Relaxed crystal structures

Hg3ZnBr4 (P-1), relaxed in r2SCAN+D4:
{"group": "P-1", "cell": {"a": 6.79, "b": 9.793, "c": 8.274, "alpha": 104.57, "beta": 107.89, "gamma": 67.62}, "sites": [["Hg", "2i", -0.0419, 0.2126, -0.0592], ["Hg", "2i", 0.6402, 0.3301, 0.1017], ["Hg", "2i", 0.7125, 0.9119, 0.207], ["Br", "2i", 0.2548, 0.4348, 0.1942], ["Br", "2i", 0.3155, 1.0478, 0.2833], ["Zn", "2i", 0.4103, 0.2785, 0.4249], ["Br", "2i", 0.7945, 0.2041, 0.451], ["Br", "2i", 0.2685, 0.3811, 0.6706]]}

Hg3ZnCl4 (P-1), relaxed in r2SCAN+D4:
{"group": "P-1", "cell": {"a": 6.354, "b": 9.21, "c": 8.411, "alpha": 103.81, "beta": 110.61, "gamma": 66.72}, "sites": [["Hg", "2i", -0.0561, 0.2216, -0.0523], ["Hg", "2i", 0.6252, 0.3409, 0.1161], ["Hg", "2i", 0.7278, 0.9017, 0.2112], ["Cl", "2i", 0.2408, 0.4412, 0.2123], ["Cl", "2i", 0.326, 0.0456, 0.2869], ["Zn", "2i", 0.4153, 0.2744, 0.4274], ["Cl", "2i", 0.8035, 0.2004, 0.4446], ["Cl", "2i", 0.2859, 0.3717, 0.6549]]}

Hg3ZnI4 (P-1), relaxed in r2SCAN+D4:
{"group": "P-1", "cell": {"a": 7.291, "b": 10.691, "c": 8.484, "alpha": 106.31, "beta": 106.24, "gamma": 67.99}, "sites": [["Hg", "2i", -0.0508, 0.2199, -0.0705], ["Hg", "2i", 0.6427, 0.3313, 0.0857], ["Hg", "2i", 0.7279, 0.9034, 0.2048], ["I", "2i", 0.2624, 0.4297, 0.1839], ["I", "2i", 0.3236, 0.0374, 0.2606], ["Zn", "2i", 0.4191, 0.2694, 0.4116], ["I", "2i", 0.8033, 0.1992, 0.4396], ["I", "2i", 0.2678, 0.3801, 0.6743]]}

Hg3SO4 (P-1), relaxed in r2SCAN+D4:
{"group": "P-1", "cell": {"a": 5.79, "b": 8.057, "c": 7.837, "alpha": 118.82, "beta": 112.65, "gamma": 67.88}, "sites": [["Hg", "2i", -0.1856, 0.2438, -0.0979], ["Hg", "2i", 0.5473, 0.3012, 0.1348], ["Hg", "2i", 0.9121, 0.7329, 0.2773], ["O", "2i", 0.2725, 0.3811, 0.3185], ["O", "2i", 0.1153, 0.1312, 0.303], ["S", "2i", 0.3295, 0.2284, 0.3971], ["O", "2i", 0.577, 0.0943, 0.3632], ["O", "2i", 0.3449, 0.3348, 0.6198]]}
